Relaxed structures: P-4m2 InGaAs2(100) [zincblende (110)] on P-4m2 AlGaAs2(100) [zincblende (110)]

1 cell of InGaAs2(100) on 1 of AlGaAs2(100), with [010] along [010]; the film is strained by −3.2% and −4.3% in the plane and +2.9% along its normal. The learned potential PET-MAD placed the film on the substrate, for up to three pairs of terminations. DFT then relaxed up to 6 Å on each side of the interface, with the rest of the substrate held and the rest of the film rigid, and the same atoms of each slab alone.

The strained slab of P-4m2 InGaAs2(100) [zincblende (110)] alone (12 As, 6 Ga and 6 In atoms), relaxed in r2SCAN+rVV10:
24
Lattice="3.9959 0 0 0 5.6719 0 0 0 38.4" pbc="T T F"
As 1.98 4.133 7.217
Ga 3.978 5.224 8.045
In 1.98 2.839 9.531
As 3.978 1.224 9.787
As 1.98 4.232 11.773
Ga 3.978 5.603 11.875
As 3.979 1.204 13.954
In 1.98 2.8 13.952
As 1.981 4.267 16.078
Ga 3.979 5.624 16.078
As 3.979 1.204 18.204
In 1.98 2.8 18.203
As 1.981 4.267 20.329
Ga 3.979 5.624 20.329
As 3.979 1.204 22.455
In 1.98 2.8 22.454
As 1.981 4.267 24.579
Ga 3.979 5.624 24.58
As 3.98 1.175 26.716
In 1.982 2.784 26.683
As 1.985 4.269 28.816
Ga 3.983 5.641 28.894
In 1.975 2.372 30.534
As 3.975 0.926 31.176

The interface (6 Al, 24 As, 12 Ga and 6 In atoms), relaxed in r2SCAN+rVV10:
48
Lattice="3.9959 0 0 0 5.6719 0 0 0 61.44" pbc="T T F"
As 1.995 4.082 6.707
Ga 3.993 5.254 7.399
Al 1.998 2.846 8.839
As 3.994 1.431 8.956
As 2.001 4.216 10.911
Ga 0.004 5.653 10.954
As 0 1.421 12.933
Al 1.998 2.836 12.933
Ga 0 0 14.931
As 1.998 4.251 14.931
As 0 1.421 16.929
Al 1.998 2.836 16.929
Ga 0 0 18.927
As 1.998 4.251 18.927
As 0 1.421 20.924
Al 1.998 2.836 20.924
Ga 0 0 22.922
As 1.998 4.251 22.922
As 0 1.434 24.902
Al 1.999 2.843 24.928
As 2.005 4.255 26.937
Ga 0.007 5.668 26.875
As 0.005 1.444 28.833
Al 2.003 2.82 28.928
As 2.008 4.035 31.048
In 0.01 5.65 30.978
As 0.011 1.439 33.118
Ga 2.008 2.795 33.162
In 0.016 5.645 35.244
As 2.014 4.047 35.269
As 0.018 1.431 37.377
Ga 2.016 2.787 37.377
As 2.016 4.04 39.503
In 0.017 5.635 39.502
As 0.018 1.431 41.627
Ga 2.016 2.787 41.628
As 2.016 4.04 43.754
In 0.017 5.635 43.752
As 0.018 1.431 45.878
Ga 2.016 2.787 45.879
As 2.016 4.04 48.004
In 0.017 5.635 48.003
Ga 2.018 2.764 50.084
As 0.02 1.395 50.171
As 2.019 4.054 52.167
In 0.021 0.001 52.416
Ga 2.01 2.392 53.914
As 0.014 1.298 54.733

The strained slab of P-4m2 InGaAs2(100) [zincblende (110)] alone (12 As, 6 Ga and 6 In atoms), relaxed in r2SCAN+rVV10:
24
Lattice="3.9959 0 0 0 5.6719 0 0 0 38.4" pbc="T T F"
As 2.013 3.767 7.213
In 0.015 5.216 7.846
Ga 2.015 2.815 9.492
As 0.017 1.434 9.577
As 2.016 4.005 11.675
In 0.018 5.617 11.709
As 0.018 1.431 13.819
Ga 2.016 2.787 13.819
As 2.016 4.04 15.945
In 0.017 5.635 15.944
As 0.018 1.431 18.07
Ga 2.016 2.787 18.07
As 2.016 4.04 20.196
In 0.017 5.635 20.195
As 0.018 1.431 22.32
Ga 2.016 2.787 22.321
As 2.016 4.04 24.446
In 0.017 5.635 24.445
Ga 2.018 2.764 26.526
As 0.02 1.395 26.613
As 2.019 4.054 28.609
In 0.021 0.001 28.859
Ga 2.01 2.392 30.356
As 0.014 1.298 31.175

The interface (6 Al, 24 As, 12 Ga and 6 In atoms), relaxed in r2SCAN+rVV10:
48
Lattice="3.9959 0 0 0 5.6719 0 0 0 61.44" pbc="T T F"
As 3.987 1.241 6.838
Al 1.989 2.427 7.495
Ga 0 0.022 8.985
As 1.997 4.26 9.077
As 3.993 1.405 11.051
Al 1.996 2.828 11.077
Ga 0 0 13.062
As 1.998 4.251 13.062
As 0 1.421 15.06
Al 1.998 2.836 15.06
Ga 0 0 17.058
As 1.998 4.251 17.058
As 0 1.421 19.056
Al 1.998 2.836 19.056
Ga 0 0 21.054
As 1.998 4.251 21.054
As 0 1.421 23.052
Al 1.998 2.836 23.052
Ga 0 5.668 25.039
As 1.998 4.25 25.058
As 3.995 1.418 27.028
Al 1.997 2.832 27.062
Ga 3.995 5.664 29.011
As 1.997 4.258 29.066
As 3.994 1.436 30.964
Ga 1.996 2.82 31.057
In 3.994 5.646 33.111
As 1.996 4.036 33.178
As 3.995 1.424 35.262
Ga 1.997 2.783 35.286
As 1.997 4.031 37.398
In 3.995 5.626 37.397
As 0 1.422 39.522
Ga 1.997 2.779 39.523
As 1.997 4.031 41.649
In 3.995 5.626 41.648
As 0 1.422 43.773
Ga 1.997 2.779 43.773
As 1.997 4.031 45.899
In 3.995 5.626 45.898
As 0 1.422 48.024
Ga 1.997 2.779 48.024
In 0 5.611 50.128
As 1.999 4.002 50.16
As 0.003 1.424 52.26
Ga 2.002 2.796 52.338
In 3.99 5.199 53.979
As 1.993 3.753 54.621
